Relaxed point defects in CsTlGa2S4 (C2/c)

Each is one defect in a periodic cell, named by the atoms that it adds and removes. Nearby atoms may have rearranged, and its site needn't be the most stable one. Unless it was free, the lattice is the bulk crystal's, which may come from another functional.

Cs in place of one S atom (Cs9Ga16S31Tl8, charge -3), relaxed in r2SCAN:
64
Lattice="0 -10.444 0 -10.4454 0 0.0311 2.6474 0 -16.2712" pbc="T T T"
Ga -3.637 -0.454 -15.732
S -2.718 -8.523 -15.063
S -6.024 -0.99 -14.983
Cs 1.298 -8.774 -14.688
S 1.778 -3.206 -14.69
S -0.637 -5.878 -14.562
Tl -6.634 -5.175 -14.485
Cs -3.294 -3.723 -14.48
Tl -1.392 -0.612 -13.938
Cs -5.618 -8.562 -13.507
Ga -7.193 -1.95 -13.35
Ga -1.988 -7.308 -13.305
Ga 0.625 -4.552 -13.248
S -5.848 -3.385 -12.174
S -8.336 -5.951 -12.117
S -3.511 -6.21 -12
S -0.641 -3.247 -11.933
S -8.26 -0.522 -11.938
S -0.578 -8.364 -11.832
S -3.407 -0.387 -11.841
Ga 0.794 -1.905 -10.752
Ga -7.125 -4.571 -10.706
Ga -1.945 -9.736 -10.589
Ga -4.811 -7.624 -10.386
Tl -1.155 -6.138 -9.99
Tl -5.528 -0.105 -9.981
Cs -3.339 -3.188 -9.766
Cs -8.476 -8.349 -9.587
S -8.408 -3.268 -9.371
S -0.508 -0.62 -9.364
S -5.854 -5.726 -9.206
S -2.905 -8.397 -8.973
S -4.482 -1.834 -6.776
S -7.112 -9.711 -6.657
S 0.738 -7.079 -6.745
S -1.898 -4.521 -6.744
Cs 0.776 -1.916 -6.531
Cs -4.536 -7.111 -6.413
Tl -7.426 -4.779 -6.285
Tl -1.941 -9.778 -6.182
Ga -0.607 -5.841 -5.384
Ga -3.245 -3.194 -5.447
Ga -5.789 -0.617 -5.358
Ga -8.442 -8.42 -5.308
S 0.648 -9.796 -4.162
S -4.516 -4.569 -4.153
S -4.459 -9.74 -4.062
S -1.944 -7.151 -4.11
S -7.106 -6.999 -4.147
S 0.661 -4.49 -4.063
S -1.831 -1.981 -4.127
S -7.135 -1.889 -4.036
Ga -0.565 -8.432 -2.815
Ga -5.787 -3.228 -2.809
Ga -3.187 -0.695 -2.815
Ga -8.484 -5.855 -2.74
Tl -7.082 -9.782 -2.172
Tl -2.097 -4.343 -2.24
Cs -4.495 -7.1 -1.624
Cs -9.777 -1.968 -1.597
S -1.884 -9.786 -1.522
S -7.123 -4.523 -1.455
S -4.304 -2.141 -1.452
S -9.715 -7.202 -1.359

Cs in place of one S atom (Cs9Ga16S31Tl8, charge -2, atomic moments summing to 0.4 μB), relaxed in r2SCAN:
64
Lattice="0 -10.444 0 -10.4454 0 0.0311 2.6474 0 -16.2712" pbc="T T T"
Ga -3.601 -0.385 -15.682
S -2.706 -8.53 -15.051
S -5.957 -1.022 -14.964
Cs 1.316 -8.705 -14.746
S 1.77 -3.197 -14.693
S -0.651 -5.872 -14.557
Tl -6.605 -5.14 -14.459
Cs -3.262 -3.696 -14.456
Tl -1.309 -0.611 -13.813
Cs -5.636 -8.556 -13.495
Ga -7.2 -1.955 -13.356
Ga -1.988 -7.298 -13.293
Ga 0.626 -4.55 -13.248
S -5.851 -3.37 -12.171
S -8.334 -5.947 -12.127
S -3.511 -6.216 -11.996
S -8.291 -0.527 -11.974
S -0.584 -8.425 -11.873
S -0.637 -3.249 -11.921
S -3.408 -0.411 -11.831
Ga -7.124 -4.575 -10.706
Ga 0.8 -1.914 -10.735
Ga -1.954 -9.75 -10.569
Ga -4.825 -7.642 -10.38
Tl -1.151 -6.163 -10.001
Tl -5.563 -0.147 -9.979
Cs -3.343 -3.213 -9.756
Cs -8.484 -8.358 -9.601
S -8.39 -3.262 -9.363
S -0.504 -0.622 -9.355
S -5.861 -5.737 -9.212
S -2.911 -8.41 -8.974
S 0.738 -7.064 -6.766
S -1.896 -4.519 -6.754
S -4.476 -1.815 -6.796
S -7.11 -9.707 -6.679
Cs 0.78 -1.918 -6.517
Cs -4.538 -7.11 -6.408
Tl -7.429 -4.806 -6.321
Tl -1.967 -9.809 -6.207
Ga -3.246 -3.184 -5.467
Ga -0.608 -5.838 -5.388
Ga -5.792 -0.618 -5.378
Ga -8.455 -8.411 -5.35
S -4.519 -4.556 -4.166
S -9.764 -9.785 -4.115
S -4.493 -9.734 -4.051
S -1.941 -7.153 -4.115
S -7.116 -7.055 -4.103
S -1.842 -1.967 -4.135
S -9.781 -4.495 -4.03
S -7.14 -1.882 -4.047
Ga -0.562 -8.425 -2.817
Ga -5.789 -3.222 -2.82
Ga -3.199 -0.689 -2.82
Ga -8.487 -5.856 -2.728
Tl -2.111 -4.348 -2.261
Tl -7.097 -9.779 -2.206
Cs -4.483 -7.083 -1.609
Cs -9.801 -1.974 -1.592
S -1.888 -9.785 -1.532
S -7.118 -4.516 -1.456
S -4.325 -2.123 -1.449
S -9.725 -7.196 -1.344
